Relaxed structures from a DFT study of an O vacancy holding one H in amorphous InGaZnO4

They can include metastable forms and reference structures, such as a clean host or a free molecule. Learned potentials proposed many of the starting structures, and made any amorphous part.

A periodic cell (24 Ga, 1 H, 24 In, 95 O and 24 Zn atoms, charge +1), relaxed in r2SCAN:
168
Lattice="12.9342 0 0 0 12.9342 0 0 0 12.9342" pbc="T T T"
O 1.085 1.385 0.064
O 0.43 11.248 0.124
O 11.569 8.508 0.212
O 12.117 3.32 0.33
O 2.033 4.395 0.276
In 7.774 8.682 0.292
In 10.215 11.796 0.305
O 5.356 11.279 0.447
In 10.223 4.024 0.708
H 11.207 6.066 0.775
Zn 3.869 3.762 0.904
O 0.982 6.95 0.914
O 8.848 2.45 0.973
O 8.445 5.126 1.049
O 2.695 9.544 1.099
Zn 7.165 3.594 1.17
Zn 7.107 11.418 1.286
O 11.009 0.33 1.49
Zn 2.211 1.308 1.629
O 4.636 7.496 1.591
Ga 1.573 10.951 1.572
Zn 12.18 1.906 1.652
O 9.109 8.002 1.839
In 4.654 9.819 1.77
O 2.751 12.372 1.817
Ga 10.768 8.848 1.852
Zn 12.486 6.314 2.015
In 2.53 7.62 2.014
O 6.714 9.509 1.986
O 10.436 10.606 2.239
O 7.927 12.761 2.231
O 5.678 3.951 2.391
Ga 8.707 6.289 2.384
O 3.083 2.81 2.566
In 9.399 1.3 2.723
O 10.75 3.004 2.734
O 0.477 0.958 2.814
Zn 11.989 12.249 2.922
In 5.218 5.907 3.013
O 0.417 10.849 2.996
O 5.223 0.522 3.117
O 11.797 7.899 3.073
O 3.073 5.913 3.246
O 0.012 4.945 3.251
Zn 4.933 2.437 3.351
O 7.161 6.608 3.375
Ga 3.717 12.432 3.377
In 1.89 4.167 3.614
Zn 7.338 8.676 3.595
O 4.184 10.665 3.695
O 9.699 5.764 3.835
O 2.292 8.666 3.767
Ga 6.897 12.916 3.828
O 10.435 12.879 4.142
O 7.817 1.541 4.237
In 11.321 4.192 4.35
In 0.333 9.202 4.308
In 9.641 10.893 4.365
O 7.462 11.216 4.464
Ga 0.971 1.066 4.553
O 2.761 0.402 4.716
O 8.993 8.821 4.693
In 10.659 7.472 4.903
O 0.948 2.844 4.988
Zn 7.866 5.576 5.025
Zn 2.331 6.74 5.073
Ga 3.3 9.632 5.102
O 5.413 5.932 5.229
O 6.176 8.842 5.204
O 11.466 9.737 5.182
O 5.077 2.763 5.332
O 0.494 7.306 5.326
O 12.821 0.103 5.671
O 2.741 4.765 5.697
Ga 6.204 10.831 5.828
O 5.948 12.843 5.778
O 10.983 2.787 5.894
Ga 4.554 4.463 5.968
O 11.106 5.611 5.96
O 3.479 7.977 6.002
O 1.636 10.107 6.016
In 7.118 2.032 6.13
O 8.009 3.979 6.089
In 10.779 0.63 6.184
Ga 5.224 7.591 6.187
In 4.151 0.909 6.27
Zn 7.93 8.57 6.354
O 4.416 10.551 6.35
O 9.993 11.485 6.474
O 8.048 6.677 6.628
Zn 1.01 11.911 6.639
In 1.459 3.417 6.917
Ga 9.618 3.513 6.913
In 12.653 6.492 7.046
Ga 11.124 9.934 7.031
O 10.839 8.004 7.1
O 8.969 1.696 7.175
O 7.263 10.14 7.294
O 2.751 12.55 7.461
O 3.277 2.436 7.58
O 5.293 4.597 7.667
Ga 1.268 9.378 7.745
O 5.844 1.635 7.924
Zn 9.7 6.554 7.861
O 12.746 10.659 7.876
Zn 8.683 11.324 7.899
O 0.661 1.81 8.02
O 0.598 4.895 7.999
O 5.672 7.67 7.996
Ga 3.721 11.064 7.991
In 6.884 5.944 8.318
O 0.726 7.776 8.3
O 9.823 4.641 8.389
O 10.997 0.469 8.527
Ga 4.803 3.05 8.512
Zn 2.208 0.995 8.759
O 2.669 9.829 8.838
O 10.222 10.247 8.751
O 5.226 11.35 8.934
Zn 6.099 0.113 9.063
Zn 9.174 1.216 9.075
In 6.133 9.39 9.133
O 8.007 12.603 9.142
O 8.428 7.249 9.234
Ga 12.322 1.574 9.296
In 11.633 11.593 9.58
Zn 0.419 4.438 9.835
O 11.82 3.178 9.992
Ga 10.139 3.981 10.125
Zn 0.167 7.53 10.102
In 9.582 8.78 10.129
O 6.973 5.086 10.177
O 0.056 0.077 10.265
O 4.556 3.197 10.277
O 7.773 9.847 10.295
O 2.968 0.697 10.439
O 9.002 2.584 10.36
O 11.226 7.516 10.413
O 1.535 3.128 10.798
O 4.908 9.512 10.913
O 0.77 9.142 11.012
In 2.826 9.201 11.006
O 0.525 5.906 11.086
Zn 7.888 6.435 11.124
In 7.917 11.73 11.092
Ga 3.178 2.37 11.151
O 5.954 12.696 11.168
Zn 5.92 4.096 11.386
O 11.086 10.734 11.46
O 10.166 5.053 11.642
Ga 4.782 11.269 11.609
O 2.956 11.21 11.657
In 1.502 12.686 11.746
O 9.287 0.112 11.823
O 3.17 7.232 11.961
O 9.139 7.683 11.974
Zn 8.515 1.86 12.083
Ga 10.817 6.835 12.095
O 6.487 7.425 12.221
Ga 12.524 9.795 12.228
Zn 5.476 1.176 12.395
O 6.694 2.621 12.426
Ga 1.746 6.05 12.415
Ga 0.802 3.165 12.497
Ga 4.854 6.836 12.705
O 4.942 5.023 12.822
O 3.833 2.013 12.854
O 8.398 10.666 12.916

A periodic cell (24 Ga, 1 H, 24 In, 95 O and 24 Zn atoms, charge +1), relaxed in HSE06:
168
Lattice="12.9342 0 0 0 12.9342 0 0 0 12.9342" pbc="T T T"
O 1.104 1.385 0.056
O 0.457 11.239 0.128
O 11.565 8.517 0.215
O 12.118 3.31 0.342
O 2.022 4.406 0.263
In 7.782 8.678 0.31
In 10.202 11.793 0.3
O 5.358 11.252 0.462
In 10.228 4.019 0.705
H 11.19 6.071 0.786
Zn 3.849 3.765 0.889
O 1 6.941 0.93
O 8.858 2.452 0.971
O 8.468 5.118 1.065
O 2.712 9.543 1.133
Zn 7.169 3.601 1.16
Zn 7.118 11.401 1.294
O 10.989 0.315 1.493
Zn 2.184 1.303 1.649
O 4.631 7.486 1.607
Ga 1.582 10.945 1.581
Zn 12.151 1.901 1.668
O 9.116 7.987 1.834
In 4.664 9.808 1.784
O 2.742 12.374 1.838
Ga 10.769 8.847 1.856
Zn 12.501 6.311 2.033
In 2.535 7.621 2.025
O 6.717 9.494 1.994
O 10.418 10.598 2.24
O 7.903 12.774 2.231
O 5.674 3.958 2.387
Ga 8.711 6.284 2.394
O 3.065 2.82 2.565
In 9.386 1.291 2.719
O 10.73 2.999 2.745
O 0.461 0.96 2.827
Zn 11.979 12.237 2.918
In 5.214 5.899 3.018
O 0.409 10.833 2.99
O 5.217 0.523 3.141
O 11.79 7.898 3.082
O 3.072 5.908 3.248
Zn 4.918 2.445 3.346
O 0.008 4.927 3.268
O 7.157 6.592 3.372
Ga 3.72 12.426 3.382
In 1.889 4.168 3.628
Zn 7.338 8.655 3.602
O 4.174 10.658 3.689
O 2.281 8.662 3.771
Ga 6.895 12.92 3.835
O 9.694 5.771 3.851
O 10.422 12.867 4.148
O 7.821 1.532 4.248
In 11.301 4.198 4.348
In 0.33 9.2 4.309
In 9.639 10.889 4.38
O 7.465 11.229 4.477
Ga 0.972 1.067 4.558
O 2.761 0.399 4.714
O 9 8.821 4.692
In 10.665 7.484 4.907
O 0.986 2.835 5.001
Zn 7.879 5.567 5.033
Zn 2.34 6.742 5.074
Ga 3.293 9.629 5.098
O 5.398 5.939 5.225
O 6.186 8.84 5.21
O 11.473 9.732 5.188
O 5.081 2.769 5.331
O 0.502 7.311 5.328
O 12.819 0.117 5.679
O 2.747 4.762 5.697
Ga 6.208 10.834 5.833
O 5.938 12.845 5.789
O 10.978 2.787 5.881
O 11.12 5.63 5.948
Ga 4.556 4.466 5.965
O 3.486 7.981 5.994
O 1.634 10.103 6.016
In 7.126 2.031 6.128
O 8.024 3.959 6.082
In 10.779 0.627 6.173
In 4.152 0.915 6.248
Ga 5.225 7.597 6.184
O 4.418 10.544 6.334
Zn 7.933 8.565 6.35
O 10.004 11.477 6.482
O 8.015 6.665 6.641
Zn 1.001 11.905 6.635
In 1.478 3.412 6.92
Ga 9.621 3.493 6.917
In 12.667 6.486 7.03
Ga 11.126 9.929 7.036
O 10.812 8.007 7.092
O 8.982 1.68 7.166
O 7.269 10.143 7.288
O 2.755 12.548 7.442
O 3.297 2.425 7.563
O 5.288 4.604 7.662
Ga 1.261 9.38 7.742
Zn 9.686 6.528 7.841
O 5.874 1.65 7.92
O 12.744 10.659 7.877
Zn 8.693 11.31 7.914
O 0.681 1.826 8.036
O 0.618 4.899 7.977
O 5.666 7.696 7.995
Ga 3.716 11.061 7.965
In 6.849 5.97 8.329
O 0.686 7.79 8.289
O 9.848 4.621 8.383
O 11.014 0.469 8.533
Ga 4.815 3.049 8.497
Zn 2.225 0.982 8.746
O 2.666 9.832 8.823
O 10.24 10.243 8.769
O 5.228 11.357 8.885
Zn 6.114 0.106 9.041
Zn 9.186 1.21 9.072
In 6.123 9.419 9.12
O 8.429 7.235 9.226
O 8.017 12.6 9.152
Ga 12.338 1.572 9.299
In 11.639 11.596 9.582
Zn 0.447 4.44 9.82
O 11.841 3.179 9.985
Ga 10.166 3.978 10.127
Zn 0.157 7.545 10.105
In 9.567 8.762 10.105
O 6.932 5.118 10.173
O 0.062 0.069 10.264
O 4.548 3.179 10.256
O 7.779 9.857 10.256
O 2.95 0.696 10.442
O 9.037 2.581 10.359
O 11.218 7.54 10.435
O 1.535 3.131 10.809
O 4.898 9.537 10.883
O 0.779 9.144 11.023
In 2.826 9.214 10.99
Ga 3.169 2.366 11.142
O 0.565 5.919 11.057
Zn 7.842 6.47 11.118
In 7.903 11.719 11.091
O 5.948 12.674 11.173
Zn 5.888 4.101 11.373
O 11.115 10.777 11.48
O 10.195 5.048 11.646
Ga 4.774 11.264 11.638
O 2.953 11.21 11.661
In 1.498 12.684 11.746
O 9.247 0.096 11.845
O 3.172 7.255 11.965
O 9.121 7.691 11.964
Zn 8.522 1.866 12.077
Ga 10.79 6.843 12.097
O 6.472 7.456 12.245
Ga 12.529 9.801 12.234
Zn 5.489 1.197 12.364
O 6.704 2.64 12.411
Ga 1.75 6.064 12.41
Ga 0.802 3.163 12.504
Ga 4.846 6.845 12.715
O 3.849 2.03 12.83
O 4.93 5.038 12.815
O 8.392 10.652 12.908

A periodic cell (24 Ga, 24 In, 96 O and 24 Zn atoms), relaxed in r2SCAN:
168
Lattice="12.9342 0 0 0 12.9342 0 0 0 12.9342" pbc="T T T"
O 1.098 1.382 0.047
O 0.45 11.276 0.12
O 12.044 3.243 0.213
O 2.003 4.368 0.261
O 11.58 8.595 0.25
In 7.73 8.668 0.276
In 10.187 11.794 0.311
O 5.345 11.288 0.438
In 10.189 4.098 0.628
Zn 3.849 3.75 0.904
O 10.931 6.059 0.944
O 0.999 6.94 0.914
O 8.852 2.488 0.957
O 8.295 5.154 0.967
O 2.693 9.546 1.095
Zn 7.138 3.596 1.15
Zn 7.102 11.415 1.272
O 10.998 0.33 1.479
Zn 2.185 1.307 1.629
Zn 12.145 1.926 1.626
O 4.646 7.501 1.567
Ga 1.575 10.957 1.569
In 4.65 9.82 1.763
O 2.754 12.378 1.811
O 9.058 8.083 1.888
Ga 10.758 8.862 1.873
Zn 12.493 6.319 2.046
In 2.543 7.612 2.008
O 6.699 9.52 1.979
O 7.928 12.777 2.188
Ga 8.827 6.281 2.262
O 10.431 10.63 2.259
O 5.64 3.937 2.366
O 3.072 2.796 2.563
In 9.399 1.325 2.699
O 10.764 2.998 2.728
O 0.459 0.977 2.799
Zn 11.978 12.254 2.905
In 5.268 5.915 2.976
O 0.431 10.875 3.001
O 5.224 0.519 3.099
O 11.813 7.959 3.114
O 3.108 5.913 3.239
Zn 4.925 2.43 3.341
O 0.052 4.971 3.31
O 7.224 6.579 3.311
Ga 3.72 12.431 3.368
Zn 7.401 8.618 3.539
In 1.915 4.17 3.623
O 4.187 10.668 3.69
O 9.721 5.771 3.799
O 2.297 8.671 3.758
Ga 6.906 12.921 3.79
O 10.427 12.894 4.136
O 7.805 1.55 4.2
In 11.317 4.207 4.322
In 0.336 9.214 4.303
In 9.652 10.904 4.37
O 7.473 11.24 4.448
Ga 0.971 1.062 4.535
O 2.761 0.391 4.707
O 9.013 8.836 4.702
In 10.664 7.48 4.888
O 0.996 2.828 4.991
Zn 7.9 5.579 4.959
Zn 2.35 6.742 5.06
Ga 3.307 9.626 5.095
O 5.436 5.934 5.195
O 6.2 8.84 5.157
O 11.49 9.786 5.195
O 5.074 2.762 5.32
O 0.527 7.328 5.344
O 12.825 0.102 5.66
O 2.763 4.774 5.699
Ga 6.213 10.826 5.794
O 5.942 12.85 5.765
O 11.001 2.788 5.873
Ga 4.581 4.476 5.95
O 8.021 3.961 6.004
O 11.099 5.625 5.956
O 3.51 7.972 5.983
O 1.651 10.104 6.021
In 7.11 2.026 6.098
In 10.783 0.63 6.167
Ga 5.26 7.588 6.154
In 4.146 0.909 6.262
Zn 7.931 8.563 6.334
O 4.429 10.547 6.336
O 9.989 11.493 6.484
O 8.034 6.665 6.596
Zn 1.008 11.906 6.629
In 1.475 3.42 6.912
Ga 9.608 3.495 6.858
In 12.661 6.502 7.038
Ga 11.131 9.943 7.033
O 8.964 1.681 7.133
O 10.85 8.011 7.083
O 7.257 10.135 7.269
O 2.75 12.548 7.453
O 3.285 2.431 7.576
O 5.317 4.6 7.649
Ga 1.265 9.378 7.75
Zn 9.706 6.524 7.786
O 5.854 1.642 7.917
O 12.757 10.672 7.879
Zn 8.681 11.292 7.905
O 0.661 1.819 8.013
O 0.605 4.9 7.981
O 5.689 7.676 7.974
Ga 3.721 11.059 7.971
O 9.78 4.611 8.332
In 6.904 5.961 8.343
O 0.703 7.786 8.318
O 11 0.476 8.514
Ga 4.813 3.059 8.5
Zn 2.203 0.994 8.753
O 2.683 9.816 8.826
O 10.237 10.23 8.757
O 5.221 11.353 8.921
Zn 9.165 1.203 9.034
Zn 6.099 0.115 9.05
In 6.122 9.394 9.118
O 8.003 12.593 9.124
O 8.495 7.18 9.22
Ga 12.316 1.592 9.286
In 11.632 11.604 9.577
Zn 0.411 4.439 9.816
O 11.79 3.203 9.95
Ga 10.086 3.974 10.072
Zn 0.163 7.539 10.131
In 9.577 8.735 10.117
O 0.064 0.093 10.246
O 6.96 5.073 10.18
O 7.787 9.852 10.233
O 8.981 2.553 10.324
O 4.53 3.214 10.258
O 2.978 0.697 10.426
O 11.249 7.546 10.523
O 1.509 3.101 10.77
O 4.915 9.513 10.908
O 0.77 9.175 11.005
In 2.827 9.198 11.007
Ga 3.164 2.374 11.141
O 0.576 5.899 11.053
In 7.92 11.721 11.074
Zn 8.041 6.26 11.209
O 5.955 12.691 11.15
Zn 5.894 4.098 11.383
O 9.96 5.103 11.521
O 11.097 10.789 11.466
O 2.959 11.211 11.637
Ga 4.782 11.272 11.598
In 1.506 12.689 11.731
O 9.261 0.114 11.832
O 3.171 7.235 11.948
O 9.123 7.734 11.981
Zn 8.516 1.873 12.072
Ga 10.786 6.881 12.205
O 6.501 7.378 12.182
Ga 12.524 9.832 12.227
Zn 5.47 1.17 12.378
O 6.684 2.614 12.405
Ga 1.752 6.039 12.417
Ga 0.767 3.15 12.47
Ga 4.864 6.83 12.677
O 3.832 2.013 12.836
O 4.889 5.017 12.801
O 8.376 10.655 12.895

A periodic cell (24 Ga, 1 H, 24 In, 95 O and 24 Zn atoms, charge -1), relaxed in r2SCAN:
168
Lattice="12.9342 0 0 0 12.9342 0 0 0 12.9342" pbc="T T T"
O 1.207 1.375 0.001
O 8.423 10.67 0.021
O 12.032 3.076 0.162
O 1.973 4.403 0.226
In 7.781 8.704 0.246
O 5.392 11.171 0.317
In 10.3 11.583 0.381
O 11.377 9.613 0.529
O 8.098 5.383 0.775
Zn 3.858 3.787 0.852
O 0.831 6.909 0.929
O 8.995 2.714 1.115
Zn 7.21 3.667 1.146
In 10.538 4.251 1.14
O 2.627 9.561 1.054
Zn 7.102 11.398 1.303
O 11.003 0.193 1.538
Zn 12.203 1.716 1.531
O 4.55 7.528 1.533
Ga 1.529 10.99 1.537
Zn 2.254 1.283 1.608
In 4.621 9.804 1.691
O 9.103 8.019 1.785
O 2.79 12.341 1.801
In 2.431 7.622 1.948
Zn 12.254 6.16 1.98
O 6.691 9.516 1.984
Ga 10.671 8.964 2.063
O 7.823 12.864 2.161
Ga 8.636 6.292 2.256
O 5.691 3.967 2.366
O 3.134 2.8 2.513
O 10.2 10.657 2.57
In 9.412 1.287 2.726
O 0.562 0.92 2.755
O 10.977 2.783 2.89
In 5.209 5.942 2.944
O 0.358 10.817 2.941
Zn 11.867 12.143 3.048
O 5.189 0.517 3.142
O 11.718 7.856 3.11
O 3.086 5.93 3.191
Zn 4.989 2.445 3.323
O 0.133 4.979 3.3
O 7.098 6.686 3.283
Ga 3.703 12.404 3.388
In 1.972 4.149 3.565
Zn 7.33 8.696 3.611
O 2.25 8.659 3.714
O 4.173 10.633 3.664
O 9.491 5.719 3.781
Ga 6.875 12.915 3.807
O 7.806 1.516 4.238
O 10.39 12.933 4.211
In 0.277 9.149 4.281
O 7.397 11.203 4.434
Ga 0.958 1.042 4.505
In 11.665 3.942 4.45
In 9.549 10.913 4.522
O 2.748 0.387 4.726
O 8.96 8.789 4.779
O 0.888 2.845 4.937
In 10.496 7.291 4.856
Zn 7.812 5.574 4.979
Zn 2.337 6.714 5.001
Ga 3.296 9.598 5.056
O 5.443 5.906 5.186
O 6.183 8.829 5.236
O 11.498 9.869 5.178
O 5.103 2.728 5.319
O 0.543 7.303 5.335
O 12.833 0.087 5.646
O 2.806 4.703 5.636
O 11.148 5.475 5.838
Ga 6.186 10.787 5.83
O 5.946 12.812 5.795
O 3.496 7.94 5.923
O 8.028 3.933 5.976
Ga 4.628 4.438 5.954
O 1.645 10.082 5.962
In 7.135 2.018 6.129
O 11.082 2.761 6.081
In 10.777 0.645 6.212
Ga 5.237 7.547 6.175
In 4.168 0.872 6.271
O 4.392 10.534 6.34
Zn 7.941 8.494 6.484
O 9.959 11.541 6.521
O 8.042 6.584 6.637
Zn 1.049 11.884 6.578
In 1.512 3.409 6.864
Ga 9.62 3.606 6.859
In 12.605 6.469 6.983
O 10.847 7.936 6.96
Ga 11.128 9.885 6.983
O 8.965 1.753 7.182
O 7.242 10.149 7.302
O 2.774 12.503 7.469
O 3.31 2.423 7.554
O 5.374 4.567 7.654
Ga 1.271 9.33 7.665
O 12.769 10.637 7.814
O 5.859 1.593 7.934
O 0.635 4.898 7.911
Zn 8.662 11.304 7.944
O 0.696 1.824 7.964
O 5.574 7.601 7.995
Ga 3.749 11.003 8.014
Zn 9.738 6.721 8.114
O 0.665 7.768 8.258
O 9.715 4.719 8.377
In 6.936 6.003 8.411
O 11.015 0.494 8.497
Ga 4.84 3.031 8.489
O 10.227 10.204 8.648
Zn 2.211 0.973 8.724
O 2.639 9.773 8.8
O 8.205 7.75 8.945
Zn 9.168 1.241 9.041
O 5.221 11.282 9.021
Zn 6.11 0.053 9.06
Ga 12.35 1.603 9.239
In 6.276 9.247 9.163
O 8.039 12.624 9.172
In 11.686 11.612 9.427
Zn 0.452 4.428 9.745
O 11.804 3.222 9.862
O 10.991 7.315 9.868
Zn 0.001 7.547 10.033
O 0.154 0.093 10.143
Ga 10.087 3.949 10.062
O 4.582 3.266 10.245
In 9.516 8.918 10.152
O 7.087 5.179 10.275
O 3.07 0.753 10.372
O 9.036 2.516 10.402
O 7.749 10.025 10.391
O 1.53 3.113 10.75
O 4.906 9.373 10.849
O 0.54 5.918 10.942
In 2.804 9.148 10.948
Ga 3.205 2.423 11.116
O 0.721 9.019 11.075
O 11.117 10.691 11.184
In 7.982 11.888 11.188
O 5.976 12.714 11.152
Zn 5.976 4.082 11.368
Ga 4.856 11.182 11.45
O 9.963 5.043 11.525
O 3.017 11.18 11.472
In 1.621 12.716 11.636
Ga 10.752 6.689 11.657
Zn 7.951 6.045 11.784
O 9.165 7.717 11.86
O 9.39 0.134 12.032
O 3.093 7.224 11.976
Zn 8.761 1.964 12.248
O 6.475 7.429 12.243
Ga 12.563 9.968 12.155
Zn 5.556 1.222 12.344
O 6.815 2.629 12.428
Ga 1.618 6.071 12.392
Ga 0.778 3.129 12.46
H 11.83 7.167 12.617
Ga 4.817 6.856 12.666
O 3.908 2.06 12.793
O 4.912 5.036 12.754
O 0.551 11.392 12.928

A periodic cell (24 Ga, 1 H, 24 In, 95 O and 24 Zn atoms, charge -1), relaxed in HSE06:
168
Lattice="12.9342 0 0 0 12.9342 0 0 0 12.9342" pbc="T T T"
O 0.596 11.402 0.022
O 12.039 3.054 0.181
O 1.963 4.418 0.211
In 7.8 8.687 0.263
In 10.306 11.599 0.297
O 5.396 11.163 0.368
O 11.371 9.631 0.513
Zn 3.837 3.795 0.839
O 8.088 5.396 0.776
O 0.858 6.913 0.937
O 8.996 2.704 1.125
Zn 7.214 3.675 1.138
O 2.658 9.568 1.096
In 10.554 4.216 1.179
Zn 7.14 11.37 1.318
O 10.981 0.158 1.528
Zn 12.183 1.688 1.548
O 4.55 7.524 1.55
Zn 2.242 1.288 1.622
Ga 1.557 10.995 1.563
In 4.645 9.788 1.726
O 9.125 8.006 1.777
O 2.796 12.355 1.827
Zn 12.274 6.155 1.984
In 2.441 7.629 1.959
Ga 10.683 8.968 2.048
O 6.71 9.498 1.998
O 7.814 12.858 2.174
Ga 8.639 6.288 2.257
O 5.698 3.974 2.372
O 3.13 2.819 2.515
O 10.208 10.636 2.606
In 9.402 1.265 2.731
O 0.574 0.952 2.754
O 10.961 2.756 2.915
In 5.207 5.932 2.947
O 0.364 10.806 2.946
Zn 11.805 12.062 3.021
O 11.726 7.862 3.101
O 5.191 0.521 3.173
O 3.087 5.927 3.19
Zn 4.982 2.455 3.325
O 0.135 4.947 3.299
O 7.092 6.669 3.278
Ga 3.712 12.405 3.401
In 1.974 4.149 3.578
Zn 7.332 8.662 3.63
O 2.248 8.657 3.72
O 4.169 10.631 3.665
O 9.487 5.739 3.789
Ga 6.877 12.915 3.815
O 7.809 1.503 4.248
O 10.369 12.902 4.221
In 0.281 9.145 4.284
Ga 0.952 1.047 4.503
In 11.671 3.929 4.455
In 9.54 10.886 4.548
O 7.399 11.217 4.463
O 2.745 0.392 4.725
In 10.519 7.3 4.841
O 8.963 8.772 4.798
O 0.898 2.846 4.95
Zn 7.83 5.543 4.976
Zn 2.35 6.719 4.998
Ga 3.293 9.596 5.055
O 5.414 5.913 5.181
O 6.186 8.828 5.247
O 11.507 9.834 5.197
O 5.099 2.735 5.324
O 0.556 7.311 5.334
O 12.83 0.1 5.648
O 2.804 4.698 5.631
O 11.19 5.496 5.804
Ga 6.189 10.787 5.844
O 5.932 12.824 5.821
O 3.501 7.946 5.924
O 8.022 3.893 5.97
Ga 4.623 4.442 5.951
O 1.649 10.081 5.968
In 7.125 1.993 6.13
O 11.058 2.743 6.058
In 10.777 0.625 6.201
Ga 5.236 7.549 6.173
In 4.157 0.885 6.255
O 4.391 10.534 6.322
Zn 7.938 8.469 6.5
O 9.977 11.506 6.54
O 7.976 6.546 6.636
Zn 1.038 11.879 6.564
In 1.522 3.416 6.865
Ga 9.596 3.543 6.859
In 12.623 6.474 6.97
O 10.835 7.917 6.96
Ga 11.133 9.866 7.003
O 8.96 1.709 7.172
O 7.251 10.146 7.299
O 3.317 2.421 7.538
O 2.766 12.511 7.451
O 5.343 4.588 7.656
Ga 1.272 9.335 7.666
O 12.772 10.638 7.816
O 5.878 1.619 7.944
O 0.651 4.91 7.898
O 0.706 1.852 7.967
Zn 9.705 6.651 8.028
O 5.563 7.642 7.999
Ga 3.733 11.015 7.982
Zn 8.678 11.276 7.973
O 9.738 4.676 8.347
O 0.644 7.785 8.251
In 6.879 6.028 8.424
O 11.033 0.498 8.495
Ga 4.836 3.038 8.479
Zn 2.206 0.966 8.718
O 10.263 10.195 8.695
O 2.641 9.784 8.793
O 8.22 7.711 8.877
O 5.226 11.295 8.941
Zn 6.114 0.053 9.044
Zn 9.175 1.222 9.042
In 6.222 9.314 9.137
Ga 12.362 1.618 9.232
O 8.038 12.615 9.178
In 11.711 11.629 9.423
Zn 0.469 4.448 9.74
O 11.82 3.232 9.861
O 11.001 7.332 9.897
Ga 10.104 3.948 10.05
Zn 0.001 7.573 10.04
O 0.188 0.108 10.115
In 9.47 8.842 10.089
O 4.561 3.269 10.228
O 7.044 5.212 10.274
O 7.759 10.017 10.32
O 3.058 0.76 10.372
O 9.065 2.513 10.389
O 1.525 3.127 10.757
O 4.897 9.425 10.839
O 0.559 5.943 10.936
In 2.804 9.17 10.937
Ga 3.192 2.427 11.11
O 0.728 9.047 11.084
O 11.2 10.85 11.241
In 7.952 11.855 11.172
O 5.959 12.686 11.161
Zn 5.935 4.101 11.36
O 9.944 5.059 11.485
O 3.006 11.189 11.49
Ga 4.835 11.189 11.531
In 1.616 12.728 11.635
Ga 10.742 6.69 11.664
Zn 7.945 6.047 11.783
O 9.154 7.726 11.845
O 9.309 0.129 12.032
O 3.102 7.253 11.97
Zn 8.751 1.98 12.237
Ga 12.59 10.009 12.173
Zn 5.57 1.242 12.319
O 6.468 7.458 12.261
O 6.816 2.654 12.41
Ga 1.629 6.091 12.386
Ga 0.777 3.131 12.465
Ga 4.817 6.872 12.677
H 11.809 7.144 12.657
O 3.926 2.083 12.77
O 4.896 5.058 12.758
O 1.243 1.386 12.92
O 8.425 10.649 12.932
